Relaxed structures from a DFT study of these cases:
- dichlorobis(cyclopentadienyl)hafnium adsorbed on a full inhibitor layer of bis(dimethylamino)dimethylsilane (bound by SiMe2(NMe2)2 → SiC4H12N* + C2H6N*; 1.3 per nm²) on bare W(110)
- the reaction HfCp2Cl2 → Hf(C5H5)2Cl* + Cl* (HfCp2Cl2 = dichlorobis(cyclopentadienyl)hafnium) at a full inhibitor layer of bis(dimethylamino)dimethylsilane (bound by SiMe2(NMe2)2 → SiC4H12N* + C2H6N*; 1.3 per nm²) on bare W(110)
- the reaction HfCp2Cl2 → C10H9Cl2Hf* + H* (by C-H scission; HfCp2Cl2 = dichlorobis(cyclopentadienyl)hafnium) at a full inhibitor layer of bis(dimethylamino)dimethylsilane (bound by SiMe2(NMe2)2 → SiC4H12N* + C2H6N*; 1.3 per nm²) on bare W(110)
- the reaction [C2H6N]* + HfCp2Cl2 → Cl* + [C2H6N]Hf(C5H5)2Cl (HfCp2Cl2 = dichlorobis(cyclopentadienyl)hafnium) at a full inhibitor layer of bis(dimethylamino)dimethylsilane (bound by SiMe2(NMe2)2 → SiC4H12N* + C2H6N*; 1.3 per nm²) on bare W(110)
- dichlorobis(cyclopentadienyl)hafnium adsorbed on a full inhibitor layer of bis(dimethylamino)dimethylsilane (bound by SiMe2(NMe2)2 → SiC4H12N* + C2H6N*; 1.3 per nm²), less one molecule per cell, on bare W(110)

They can include metastable forms and reference structures, such as a clean host or a free molecule. Learned potentials proposed many of the starting structures, and made any amorphous part.

A slab (C22Cl2H46HfN4Si2W84), relaxed in r2SCAN+rVV10 with the first 42 atoms held:
161
Lattice="12.9382 0 0 -5.9863 11.47 0 0 0 30" pbc="T T F"
W 3.862 0.273 6
W 11.586 0.819 6
W 6.373 1.365 6
W 1.159 1.912 6
W 8.883 2.458 6
W 3.669 3.004 6
W -1.545 3.55 6
W 6.179 4.096 6
W 0.965 4.643 6
W 8.69 5.189 6
W 3.476 5.735 6
W -1.738 6.281 6
W 5.986 6.827 6
W 0.772 7.374 6
W 8.497 7.92 6
W 3.283 8.466 6
W -1.931 9.012 6
W 5.793 9.558 6
W 0.579 10.104 6
W -4.635 10.651 6
W 3.09 11.197 6
W 0 0 8.235
W 7.724 0.546 8.235
W 2.51 1.092 8.235
W 10.235 1.639 8.235
W 5.021 2.185 8.235
W -0.193 2.731 8.235
W 7.531 3.277 8.235
W 2.317 3.823 8.235
W 10.042 4.37 8.235
W 4.828 4.916 8.235
W -0.386 5.462 8.235
W 7.338 6.008 8.235
W 2.124 6.554 8.235
W -3.09 7.101 8.235
W 4.635 7.647 8.235
W -0.579 8.193 8.235
W 7.145 8.739 8.235
W 1.931 9.285 8.235
W -3.283 9.832 8.235
W 4.441 10.378 8.235
W -0.772 10.924 8.235
W -1.553 3.552 10.434
W 3.867 0.273 10.464
W 11.584 0.801 10.482
W 6.382 1.379 10.474
W 1.173 1.923 10.486
W 8.882 2.45 10.463
W 3.664 3 10.474
W 6.191 4.108 10.479
W 0.964 4.636 10.482
W 8.686 5.196 10.484
W 3.467 5.722 10.487
W -1.727 6.294 10.469
W 5.99 6.828 10.453
W 0.789 7.383 10.465
W 8.479 7.906 10.472
W 3.286 8.485 10.491
W -1.931 9.002 10.476
W 5.79 9.55 10.477
W 0.571 10.098 10.487
W -4.637 10.654 10.464
W 3.082 11.19 10.48
W -0.001 0.01 12.621
W 7.724 0.584 12.619
W 10.228 1.643 12.603
W 5.03 2.201 12.612
W 10.119 4.361 12.564
W 4.808 4.912 12.586
W -0.348 5.451 12.587
W 2.116 6.583 12.624
W 4.636 7.641 12.648
W 7.147 8.715 12.617
W -3.305 9.843 12.563
W -0.774 10.951 12.612
W 2.542 1.104 12.687
W -0.183 2.7 12.662
W 7.513 3.301 12.712
W 7.409 6.02 12.719
W -3.064 7.072 12.712
W -0.638 8.213 12.706
W 1.876 9.296 12.704
W 2.315 3.831 12.821
W 4.455 10.392 12.774
N 7.569 4.651 14.455
N -1.932 7.756 14.474
H -2.888 9.692 14.683
H 2.965 0.507 14.807
H 9.697 4.662 14.769
H 5.499 4.836 14.838
Si 3.672 8.824 14.8
Si 1.081 2.393 14.869
H 1.085 9.427 14.923
H -1.215 5.832 14.964
N 4.501 10.471 15.045
N 2.233 3.847 15.094
H 8.722 0.132 15.328
C 8.747 4.644 15.327
H 0.56 5.103 15.279
C -2.464 8.861 15.278
H 6.39 9.55 15.288
H 6.392 11.323 15.339
C 2.149 0.915 15.446
H 10.229 1.055 15.447
C 6.426 4.588 15.367
H 2.12 5.928 15.399
H 4.057 2.837 15.457
C -1.434 6.784 15.456
C 1.924 9.049 15.541
C 5.839 10.424 15.64
H 1.503 0.068 15.683
C 9.752 0.093 15.686
C 1.567 5.019 15.673
H 6.304 3.586 15.799
C 3.427 3.6 15.911
H 1.612 8.077 15.93
H -3.269 8.505 15.936
H -1.676 9.336 15.875
H 8.76 3.744 15.957
H 3.994 4.527 15.994
H 8.757 5.534 15.972
H -0.528 7.156 15.951
H 5.514 7.542 15.971
H -0.795 3.387 16.248
H 6.535 5.327 16.175
H -2.188 6.583 16.23
H 3.936 6.802 16.237
C 4.462 7.754 16.162
Cl 5.581 0.389 16.391
H 2.676 1.218 16.356
C -0.075 2.576 16.375
H 2.008 9.762 16.369
H -0.639 1.654 16.521
H 5.783 10.398 16.739
H 1.521 4.945 16.768
H 3.773 11.437 16.78
H 3.145 3.287 16.923
H 7.967 1.837 17.068
H 4.367 8.276 17.124
H 0.517 2.754 17.281
H -0.001 9.086 17.497
C 7.697 1.844 18.112
H -2.516 9.821 18.082
H 6.25 3.526 18.235
C -0.349 9.455 18.449
C 6.791 2.731 18.725
Hf 5.688 0.471 18.786
C -1.676 9.839 18.759
H 8.815 0.097 18.921
C 8.118 0.905 19.081
Cl 3.683 1.743 19.18
C 0.455 9.706 19.58
H 1.513 9.513 19.66
C 6.676 2.367 20.091
C -1.696 10.297 20.094
C 7.497 1.245 20.314
C -0.382 10.235 20.601
H -2.557 10.684 20.614
H 6.041 2.847 20.819
H 7.639 0.737 21.255
H -0.076 10.511 21.598

A slab (C22Cl2H46HfN4Si2W84), relaxed in r2SCAN+rVV10 with the first 42 atoms held:
161
Lattice="12.9382 0 0 -5.9863 11.47 0 0 0 30" pbc="T T F"
W 3.862 0.273 6
W 11.586 0.819 6
W 6.373 1.365 6
W 1.159 1.912 6
W 8.883 2.458 6
W 3.669 3.004 6
W -1.545 3.55 6
W 6.179 4.096 6
W 0.965 4.643 6
W 8.69 5.189 6
W 3.476 5.735 6
W -1.738 6.281 6
W 5.986 6.827 6
W 0.772 7.374 6
W 8.497 7.92 6
W 3.283 8.466 6
W -1.931 9.012 6
W 5.793 9.558 6
W 0.579 10.104 6
W -4.635 10.651 6
W 3.09 11.197 6
W 0 0 8.235
W 7.724 0.546 8.235
W 2.51 1.092 8.235
W 10.235 1.639 8.235
W 5.021 2.185 8.235
W -0.193 2.731 8.235
W 7.531 3.277 8.235
W 2.317 3.823 8.235
W 10.042 4.37 8.235
W 4.828 4.916 8.235
W -0.386 5.462 8.235
W 7.338 6.008 8.235
W 2.124 6.554 8.235
W -3.09 7.101 8.235
W 4.635 7.647 8.235
W -0.579 8.193 8.235
W 7.145 8.739 8.235
W 1.931 9.285 8.235
W -3.283 9.832 8.235
W 4.441 10.378 8.235
W -0.772 10.924 8.235
W -1.555 3.553 10.432
W 3.861 0.277 10.46
W 11.581 0.8 10.482
W 6.383 1.379 10.473
W 1.17 1.924 10.486
W 8.882 2.451 10.462
W 3.662 2.998 10.471
W 6.191 4.106 10.479
W 0.964 4.636 10.483
W 8.683 5.198 10.485
W 3.468 5.724 10.488
W -1.725 6.297 10.473
W 5.986 6.834 10.468
W 0.788 7.386 10.468
W 8.482 7.907 10.473
W 3.295 8.479 10.488
W -1.928 9.003 10.475
W 5.784 9.551 10.481
W 0.56 10.102 10.464
W -4.636 10.656 10.463
W 3.078 11.191 10.477
W 12.926 0.001 12.617
W 7.728 0.574 12.629
W 10.225 1.65 12.607
W 5.03 2.191 12.615
W 10.117 4.361 12.57
W 4.813 4.889 12.574
W -0.357 5.448 12.588
W 2.091 6.593 12.626
W 7.166 8.717 12.609
W -3.291 9.845 12.564
W -0.747 10.936 12.604
W 2.544 1.107 12.682
W -0.195 2.698 12.656
W 7.519 3.296 12.714
W 7.422 6.004 12.717
W -3.062 7.075 12.715
W 4.666 7.632 12.68
W -0.611 8.221 12.73
W 1.901 9.279 12.675
W 2.309 3.84 12.821
W 4.439 10.408 12.778
N 7.547 4.644 14.464
N -1.934 7.773 14.475
H -3.026 9.641 14.683
H 2.991 0.485 14.77
Si 1.081 2.36 14.846
H 5.462 4.668 14.806
H 9.669 4.677 14.798
H 5.151 7.02 14.77
Si 3.334 8.98 14.811
H -1.226 5.853 14.976
N 4.467 10.453 15.035
N 2.188 3.846 15.09
H 8.771 0.228 15.345
C 8.716 4.652 15.349
H 0.442 4.989 15.291
C -2.439 8.902 15.264
H 6.283 9.394 15.27
C 2.181 0.902 15.413
H 10.335 1.068 15.381
C 6.399 4.577 15.366
H 1.933 5.926 15.396
C 4.419 7.535 15.432
H 6.401 11.15 15.431
H 4.035 2.889 15.473
C -1.431 6.81 15.464
H 1.542 0.056 15.674
C 9.812 0.143 15.666
C 1.457 4.977 15.674
H -1.626 9.474 15.728
C 5.778 10.277 15.662
H 3.765 6.755 15.82
C 3.378 3.633 15.919
H 6.35 3.614 15.896
H -0.515 7.178 15.943
H 8.729 3.754 15.982
H 3.921 4.575 16.015
H 8.711 5.544 15.991
H -3.134 8.544 16.037
H 6.43 5.396 16.1
H -0.842 3.253 16.235
H -2.179 6.622 16.247
H 1.44 9.952 16.167
H 2.722 1.226 16.307
H 5.031 7.918 16.255
H 1.556 8.194 16.327
C 2.135 9.12 16.281
C -0.076 2.486 16.358
Cl 5.611 0.659 16.458
H -0.584 1.533 16.508
H 9.85 0.046 16.76
H 1.427 4.898 16.769
H 5.685 10.196 16.756
H 3.093 3.312 16.927
H 8.159 1.77 17.171
H 2.691 9.226 17.223
H 0.507 2.699 17.263
H -0.273 9.264 17.62
H -2.702 10.378 17.911
C 7.917 1.736 18.221
H 6.81 3.636 18.529
C -0.666 9.705 18.522
C -1.949 10.287 18.681
H 2.709 11.213 18.839
Hf 5.711 0.688 18.856
C 7.205 2.718 18.935
C 8.177 0.655 19.095
Cl 3.998 2.324 19.284
C 0.034 9.853 19.735
H 1.038 9.51 19.93
C -2.046 10.773 19.999
C 7.05 2.264 20.27
C 7.66 0.998 20.373
H -2.889 11.298 20.418
C -0.816 10.532 20.651
H 6.529 2.786 21.057
H 7.716 0.391 21.263
H -0.578 10.792 21.671

A slab (C12H36N4Si2W84), relaxed in r2SCAN+rVV10 with the first 42 atoms held:
138
Lattice="12.9382 0 0 -5.9863 11.47 0 0 0 25" pbc="T T F"
W 3.862 0.273 6
W 11.586 0.819 6
W 6.373 1.365 6
W 1.159 1.912 6
W 8.883 2.458 6
W 3.669 3.004 6
W -1.545 3.55 6
W 6.179 4.096 6
W 0.965 4.643 6
W 8.69 5.189 6
W 3.476 5.735 6
W -1.738 6.281 6
W 5.986 6.827 6
W 0.772 7.374 6
W 8.497 7.92 6
W 3.283 8.466 6
W -1.931 9.012 6
W 5.793 9.558 6
W 0.579 10.104 6
W -4.635 10.651 6
W 3.09 11.197 6
W 0 0 8.235
W 7.724 0.546 8.235
W 2.51 1.092 8.235
W 10.235 1.639 8.235
W 5.021 2.185 8.235
W -0.193 2.731 8.235
W 7.531 3.277 8.235
W 2.317 3.823 8.235
W 10.042 4.37 8.235
W 4.828 4.916 8.235
W -0.386 5.462 8.235
W 7.338 6.008 8.235
W 2.124 6.554 8.235
W -3.09 7.101 8.235
W 4.635 7.647 8.235
W -0.579 8.193 8.235
W 7.145 8.739 8.235
W 1.931 9.285 8.235
W -3.283 9.832 8.235
W 4.441 10.378 8.235
W -0.772 10.924 8.235
W -1.554 3.554 10.433
W 3.86 0.277 10.459
W 11.581 0.801 10.482
W 6.383 1.378 10.473
W 1.169 1.925 10.486
W 8.881 2.451 10.463
W 3.661 3 10.471
W 6.191 4.106 10.48
W 0.964 4.637 10.484
W 8.683 5.197 10.485
W 3.468 5.724 10.49
W -1.725 6.297 10.473
W 5.985 6.835 10.469
W 0.788 7.385 10.468
W 8.481 7.906 10.473
W 3.295 8.48 10.486
W -1.929 9.003 10.475
W 5.785 9.551 10.481
W 0.56 10.102 10.462
W -4.637 10.656 10.464
W 3.08 11.191 10.475
W 12.926 0 12.618
W 7.722 0.575 12.629
W 10.224 1.652 12.605
W 5.03 2.191 12.616
W 10.119 4.36 12.569
W 4.815 4.89 12.576
W -0.352 5.446 12.59
W 2.094 6.592 12.626
W 7.166 8.718 12.61
W -3.291 9.841 12.565
W -0.748 10.934 12.6
W 2.547 1.104 12.679
W -0.188 2.698 12.659
W 7.514 3.296 12.716
W 7.423 6.004 12.716
W -3.057 7.073 12.715
W 4.664 7.637 12.68
W -0.609 8.22 12.731
W 1.897 9.284 12.668
W 2.314 3.836 12.827
W 4.434 10.41 12.777
N 7.554 4.645 14.461
N -1.917 7.747 14.475
H -2.941 9.64 14.709
H 2.983 0.447 14.752
Si 1.095 2.342 14.846
H 5.471 4.694 14.808
H 9.678 4.652 14.789
H 5.153 7.058 14.781
Si 3.319 8.996 14.819
H -1.188 5.823 14.938
N 4.439 10.475 15.034
N 2.213 3.816 15.113
H 8.74 0.26 15.3
C 8.725 4.632 15.344
H 0.481 4.975 15.33
C -2.434 8.852 15.293
H 6.258 9.428 15.301
C 2.185 0.871 15.407
H 10.307 1.09 15.373
C 6.409 4.612 15.368
C -1.412 6.767 15.445
C 4.411 7.559 15.442
H 6.366 11.185 15.433
H 4.062 2.854 15.462
H 1.981 5.891 15.46
C 9.771 0.17 15.649
H 1.541 0.03 15.667
C 1.494 4.944 15.716
C 5.746 10.314 15.675
H 3.765 6.77 15.821
H -1.629 9.358 15.841
C 3.409 3.59 15.93
H 6.36 3.667 15.927
H -0.509 7.139 15.945
H 8.729 3.73 15.969
H 3.953 4.529 16.037
H 8.733 5.521 15.99
H -3.185 8.481 16.003
H 6.449 5.449 16.08
H 1.364 9.938 16.114
H -0.837 3.239 16.214
H -2.167 6.548 16.212
H 2.734 1.181 16.301
C -0.073 2.471 16.347
H 5.013 7.942 16.272
H 1.528 8.194 16.31
C 2.085 9.133 16.256
H -0.584 1.52 16.496
H 9.773 0.078 16.744
H 1.457 4.846 16.809
H 5.644 10.25 16.769
H 3.129 3.253 16.937
H 2.615 9.275 17.206
H 0.497 2.688 17.259

A slab (C22Cl2H46HfN4Si2W84), relaxed in r2SCAN+rVV10 with the first 42 atoms held:
161
Lattice="12.9382 0 0 -5.9863 11.47 0 0 0 30" pbc="T T F"
W 3.862 0.273 6
W 11.586 0.819 6
W 6.373 1.365 6
W 1.159 1.912 6
W 8.883 2.458 6
W 3.669 3.004 6
W -1.545 3.55 6
W 6.179 4.096 6
W 0.965 4.643 6
W 8.69 5.189 6
W 3.476 5.735 6
W -1.738 6.281 6
W 5.986 6.827 6
W 0.772 7.374 6
W 8.497 7.92 6
W 3.283 8.466 6
W -1.931 9.012 6
W 5.793 9.558 6
W 0.579 10.104 6
W -4.635 10.651 6
W 3.09 11.197 6
W 0 0 8.235
W 7.724 0.546 8.235
W 2.51 1.092 8.235
W 10.235 1.639 8.235
W 5.021 2.185 8.235
W -0.193 2.731 8.235
W 7.531 3.277 8.235
W 2.317 3.823 8.235
W 10.042 4.37 8.235
W 4.828 4.916 8.235
W -0.386 5.462 8.235
W 7.338 6.008 8.235
W 2.124 6.554 8.235
W -3.09 7.101 8.235
W 4.635 7.647 8.235
W -0.579 8.193 8.235
W 7.145 8.739 8.235
W 1.931 9.285 8.235
W -3.283 9.832 8.235
W 4.441 10.378 8.235
W -0.772 10.924 8.235
W -1.545 3.544 10.444
W 3.853 0.262 10.486
W 11.568 0.794 10.471
W 6.376 1.367 10.491
W 1.158 1.918 10.465
W 8.875 2.436 10.47
W 3.658 2.983 10.468
W 6.191 4.104 10.479
W 0.978 4.647 10.466
W 8.688 5.192 10.489
W 3.479 5.741 10.46
W -1.737 6.295 10.47
W 6 6.838 10.458
W 0.776 7.391 10.47
W 8.489 7.921 10.478
W 3.287 8.477 10.474
W -1.933 8.999 10.488
W 5.79 9.559 10.461
W 0.56 10.107 10.49
W -4.636 10.665 10.475
W 3.07 11.191 10.489
W 4.833 4.925 12.54
W -0.393 5.425 12.542
W 12.935 -0.001 12.594
W 10.243 1.644 12.596
W 5.014 2.197 12.598
W -0.196 2.717 12.604
W 2.279 3.84 12.64
W 10.07 4.324 12.587
W 4.671 7.639 12.588
W 7.177 8.71 12.614
W 7.728 0.568 12.739
W 7.501 3.297 12.709
W 7.418 6.005 12.738
W 2.164 6.603 12.661
W -3.047 7.043 12.707
W -0.618 8.212 12.738
W 1.903 9.264 12.661
W -3.334 9.9 12.688
W -0.788 10.917 12.653
W 2.503 1.147 12.789
W 4.473 10.371 12.768
N 7.385 4.641 14.476
H -0.27 5.485 14.543
N -1.646 7.252 14.455
H 7.644 1.391 14.8
H 5.254 4.681 14.758
Cl 2.363 5.298 14.813
H 9.475 4.635 14.902
Si 2.575 10.353 14.886
N 2.757 1.39 15.02
H 4.825 1.903 14.985
N 4.424 10.308 15.037
Si -2.933 11.023 15.007
C -0.915 6.177 15.134
H -0.397 11.277 15.062
H 4.386 8.186 15.181
H -2.983 8.687 15.169
H 10.837 0.895 15.327
H 3.702 3.239 15.345
C 6.192 4.667 15.333
C 8.506 4.607 15.421
H 5.982 8.932 15.397
C 8.038 0.617 15.509
H 0.702 1.248 15.494
C 3.894 2.181 15.507
H 1.347 2.89 15.476
C -2.403 7.858 15.555
C 4.916 9.043 15.615
H 6.186 11.257 15.645
H -1.595 5.516 15.684
C -1.188 10.894 15.726
C 1.567 1.855 15.751
H -0.197 6.612 15.843
C 5.105 11.394 15.753
H -0.96 9.848 15.902
H 8.87 1.119 16.006
H 8.472 3.693 16.028
H 6.146 3.776 15.976
H 6.194 5.563 15.968
H -3.111 7.13 15.971
H 8.473 5.477 16.093
H 2.262 8.179 16.108
H -4.824 9.709 16.066
H 7.231 0.469 16.229
H -1.078 3.135 16.307
C 2.004 9.22 16.303
H -1.749 8.173 16.376
H 0.921 9.282 16.402
C -4.038 10.37 16.433
H 4.066 2.009 16.579
H 4.762 9.028 16.702
H -1.084 11.43 16.676
H 1.747 1.806 16.833
H 4.854 11.381 16.823
H -4.512 11.171 17
H -3.42 9.801 17.133
H 2.469 4.065 17.237
H 2.451 9.533 17.254
C -1.29 3.161 17.368
H 10.042 4.711 17.545
C 10.638 3.942 18.007
H 2.197 6.596 18.047
H 0.047 1.587 18.216
C 2.208 4.377 18.235
C -0.725 2.323 18.371
C 2.108 5.722 18.676
Hf -0.132 4.66 18.891
Cl -1.114 6.841 18.969
H 2.008 2.461 19.367
C 1.973 3.54 19.359
C 10.613 3.612 19.378
C -1.341 2.622 19.612
C 1.793 5.718 20.047
H 9.989 4.076 20.127
C 1.674 4.369 20.48
H -1.121 2.155 20.56
H 1.593 6.592 20.648
H 1.492 4.037 21.49

A slab (C22Cl2H46HfN4Si2W84), relaxed in r2SCAN+rVV10 with the first 42 atoms held:
161
Lattice="12.9382 0 0 -5.9863 11.47 0 0 0 30" pbc="T T F"
W 3.862 0.273 6
W 11.586 0.819 6
W 6.373 1.365 6
W 1.159 1.912 6
W 8.883 2.458 6
W 3.669 3.004 6
W -1.545 3.55 6
W 6.179 4.096 6
W 0.965 4.643 6
W 8.69 5.189 6
W 3.476 5.735 6
W -1.738 6.281 6
W 5.986 6.827 6
W 0.772 7.374 6
W 8.497 7.92 6
W 3.283 8.466 6
W -1.931 9.012 6
W 5.793 9.558 6
W 0.579 10.104 6
W -4.635 10.651 6
W 3.09 11.197 6
W 0 0 8.235
W 7.724 0.546 8.235
W 2.51 1.092 8.235
W 10.235 1.639 8.235
W 5.021 2.185 8.235
W -0.193 2.731 8.235
W 7.531 3.277 8.235
W 2.317 3.823 8.235
W 10.042 4.37 8.235
W 4.828 4.916 8.235
W -0.386 5.462 8.235
W 7.338 6.008 8.235
W 2.124 6.554 8.235
W -3.09 7.101 8.235
W 4.635 7.647 8.235
W -0.579 8.193 8.235
W 7.145 8.739 8.235
W 1.931 9.285 8.235
W -3.283 9.832 8.235
W 4.441 10.378 8.235
W -0.772 10.924 8.235
W -1.545 3.545 10.444
W 3.852 0.262 10.487
W 11.567 0.794 10.471
W 6.376 1.367 10.49
W 1.158 1.918 10.464
W 8.874 2.436 10.469
W 3.658 2.983 10.47
W 6.191 4.104 10.48
W 0.979 4.647 10.467
W 8.687 5.191 10.487
W 3.479 5.741 10.459
W -1.737 6.295 10.47
W 6.001 6.838 10.459
W 0.776 7.39 10.47
W 8.489 7.921 10.48
W 3.288 8.477 10.474
W -1.932 8.999 10.486
W 5.791 9.558 10.462
W 0.561 10.107 10.489
W -4.636 10.665 10.476
W 3.07 11.19 10.489
W 4.833 4.928 12.54
W -0.393 5.42 12.546
W 12.935 0 12.592
W 10.24 1.647 12.594
W 5.016 2.195 12.6
W -0.194 2.717 12.602
W 2.279 3.839 12.641
W 10.07 4.325 12.586
W 4.673 7.644 12.589
W 7.173 8.711 12.62
W -0.789 10.913 12.648
W 7.724 0.571 12.735
W 7.501 3.298 12.709
W 7.42 6.005 12.741
W 2.168 6.601 12.659
W -3.046 7.042 12.702
W -0.615 8.216 12.734
W 1.909 9.262 12.661
W -3.341 9.901 12.693
W 2.505 1.145 12.791
W 4.466 10.372 12.772
N -1.628 7.251 14.448
N 7.389 4.638 14.479
H -0.133 5.601 14.525
H 7.593 1.39 14.799
H 5.26 4.688 14.762
Cl 2.402 5.288 14.812
H 9.477 4.627 14.905
Si 2.571 10.369 14.882
N 2.782 1.385 15.01
H 4.86 1.858 14.955
N 4.419 10.393 15.04
Si -2.947 11.008 15.019
H -0.411 11.194 15.047
C -0.897 6.167 15.11
H -3.017 8.64 15.153
H 10.688 1.014 15.273
H 3.761 3.215 15.331
C 6.197 4.668 15.337
H 4.494 8.28 15.259
C 8.51 4.592 15.424
C 7.978 0.614 15.509
H 0.727 1.295 15.488
C 3.937 2.154 15.486
H 1.421 2.914 15.515
C -2.423 7.82 15.542
H 6.043 9.115 15.468
H 12.108 0.02 15.563
H -1.568 5.429 15.559
C 11.025 0.071 15.708
C 4.969 9.176 15.67
C -1.203 10.84 15.727
C 1.61 1.866 15.761
H -0.258 6.588 15.9
H -3.12 7.068 15.93
H -0.993 9.793 15.916
H 8.78 1.123 16.045
H 8.475 3.67 16.019
H 6.147 3.776 15.979
H 6.204 5.563 15.972
H 8.475 5.452 16.109
H 2.336 8.18 16.094
H 7.15 0.437 16.198
H -0.983 3.149 16.293
H 0.935 9.215 16.346
C 2.023 9.208 16.281
H -5.102 10.64 16.314
H -1.794 8.139 16.381
C -4.038 10.504 16.503
H 4.12 1.975 16.555
H -1.074 11.388 16.666
H 10.81 0.067 16.786
H 1.792 1.778 16.838
H 4.801 9.195 16.755
H -3.892 9.461 16.781
H 2.569 4.068 17.247
H 2.424 9.543 17.246
C -1.205 3.174 17.352
H -3.76 11.107 17.374
H 10.129 4.725 17.513
C 10.72 3.955 17.982
H 2.297 6.593 18.078
H 0.12 1.593 18.21
C 2.303 4.372 18.246
C -0.647 2.336 18.361
C 2.203 5.713 18.699
Hf -0.044 4.658 18.888
Cl -1.006 6.849 18.934
H 2.088 2.447 19.356
C 2.056 3.525 19.359
C 10.684 3.629 19.353
C -1.272 2.639 19.598
H 10.054 4.095 20.096
C 1.876 5.697 20.067
H -1.061 2.173 20.549
C 1.749 4.343 20.486
H 1.672 6.567 20.673
H 1.558 4.002 21.491

A slab (C22Cl2H46HfN4Si2W84, net moment 1 μB), relaxed in r2SCAN+rVV10 with the first 42 atoms held:
161
Lattice="12.9382 0 0 -5.9863 11.47 0 0 0 30" pbc="T T F"
W 3.862 0.273 6
W 11.586 0.819 6
W 6.373 1.365 6
W 1.159 1.912 6
W 8.883 2.458 6
W 3.669 3.004 6
W -1.545 3.55 6
W 6.179 4.096 6
W 0.965 4.643 6
W 8.69 5.189 6
W 3.476 5.735 6
W -1.738 6.281 6
W 5.986 6.827 6
W 0.772 7.374 6
W 8.497 7.92 6
W 3.283 8.466 6
W -1.931 9.012 6
W 5.793 9.558 6
W 0.579 10.104 6
W -4.635 10.651 6
W 3.09 11.197 6
W 0 0 8.235
W 7.724 0.546 8.235
W 2.51 1.092 8.235
W 10.235 1.639 8.235
W 5.021 2.185 8.235
W -0.193 2.731 8.235
W 7.531 3.277 8.235
W 2.317 3.823 8.235
W 10.042 4.37 8.235
W 4.828 4.916 8.235
W -0.386 5.462 8.235
W 7.338 6.008 8.235
W 2.124 6.554 8.235
W -3.09 7.101 8.235
W 4.635 7.647 8.235
W -0.579 8.193 8.235
W 7.145 8.739 8.235
W 1.931 9.285 8.235
W -3.283 9.832 8.235
W 4.441 10.378 8.235
W -0.772 10.924 8.235
W -1.545 3.545 10.444
W 3.853 0.263 10.486
W 11.568 0.794 10.471
W 6.376 1.367 10.491
W 1.158 1.918 10.465
W 8.875 2.436 10.469
W 3.658 2.983 10.469
W 6.191 4.104 10.48
W 0.978 4.647 10.467
W 8.687 5.191 10.488
W 3.479 5.741 10.459
W -1.738 6.295 10.471
W 6 6.838 10.459
W 0.776 7.391 10.47
W 8.489 7.921 10.478
W 3.288 8.477 10.474
W -1.933 8.999 10.487
W 5.79 9.559 10.462
W 0.561 10.108 10.489
W -4.636 10.665 10.476
W 3.071 11.191 10.488
W 4.833 4.925 12.541
W -0.395 5.422 12.546
W 12.934 -0.001 12.594
W 10.242 1.645 12.595
W 5.014 2.194 12.6
W -0.196 2.718 12.604
W 2.279 3.84 12.642
W 10.07 4.325 12.587
W 4.673 7.64 12.589
W 7.176 8.71 12.615
W 7.728 0.569 12.737
W 7.501 3.296 12.708
W 7.419 6.005 12.74
W 2.165 6.603 12.657
W -3.047 7.043 12.705
W -0.619 8.217 12.736
W 1.904 9.264 12.658
W -3.335 9.902 12.687
W -0.789 10.918 12.65
W 2.502 1.147 12.792
W 4.471 10.37 12.77
N 7.386 4.638 14.477
H -0.161 5.59 14.526
N -1.64 7.258 14.451
H 7.633 1.389 14.802
H 5.255 4.678 14.756
Cl 2.394 5.298 14.809
H 9.475 4.622 14.905
Si 2.573 10.356 14.883
N 2.753 1.388 15.022
H 4.825 1.889 14.983
N 4.421 10.314 15.038
Si -2.947 11.019 15.015
C -0.909 6.175 15.115
H -0.416 11.265 15.085
H 4.385 8.192 15.186
H -3.021 8.655 15.17
H 10.82 0.904 15.332
C 6.192 4.668 15.332
H 3.709 3.231 15.351
C 8.506 4.595 15.423
H 5.98 8.94 15.408
C 8.028 0.616 15.51
H 0.697 1.264 15.498
C 3.896 2.171 15.509
H 1.358 2.9 15.483
H -1.58 5.447 15.58
C -2.417 7.84 15.552
C 4.912 9.05 15.621
H 6.179 11.276 15.64
C -1.209 10.881 15.745
C 1.568 1.863 15.756
C 5.097 11.403 15.753
H -0.257 6.598 15.893
H -0.984 9.833 15.917
H 8.856 1.119 16.011
H 8.468 3.677 16.024
H 6.144 3.782 15.98
H 6.193 5.568 15.96
H -3.103 7.09 15.965
H 8.474 5.459 16.102
H 2.245 8.168 16.082
H -4.873 9.743 16.061
H 7.219 0.462 16.227
C 1.993 9.209 16.283
H -1.065 3.156 16.358
H -1.772 8.169 16.375
H 0.909 9.277 16.374
C -4.062 10.37 16.433
H 4.071 1.995 16.579
H 4.754 9.036 16.707
H -1.109 11.411 16.698
H 1.748 1.81 16.837
H 4.852 11.386 16.825
H -4.503 11.175 17.023
H -3.457 9.768 17.115
H 2.433 9.513 17.24
H 2.505 4.088 17.273
C -1.285 3.17 17.418
H 10.047 4.715 17.593
C 10.648 3.949 18.057
H 2.229 6.616 18.093
H 0.065 1.603 18.257
C 2.254 4.396 18.275
C -0.709 2.337 18.416
C 2.147 5.738 18.718
Hf -0.103 4.677 18.94
Cl -1.068 6.87 18.932
H 2.063 2.476 19.396
C 2.026 3.554 19.394
C 10.63 3.621 19.429
C -1.322 2.633 19.658
C 1.835 5.727 20.091
H 10.005 4.08 20.18
C 1.734 4.376 20.518
H -1.094 2.17 20.607
H 1.633 6.597 20.697
H 1.546 4.038 21.525
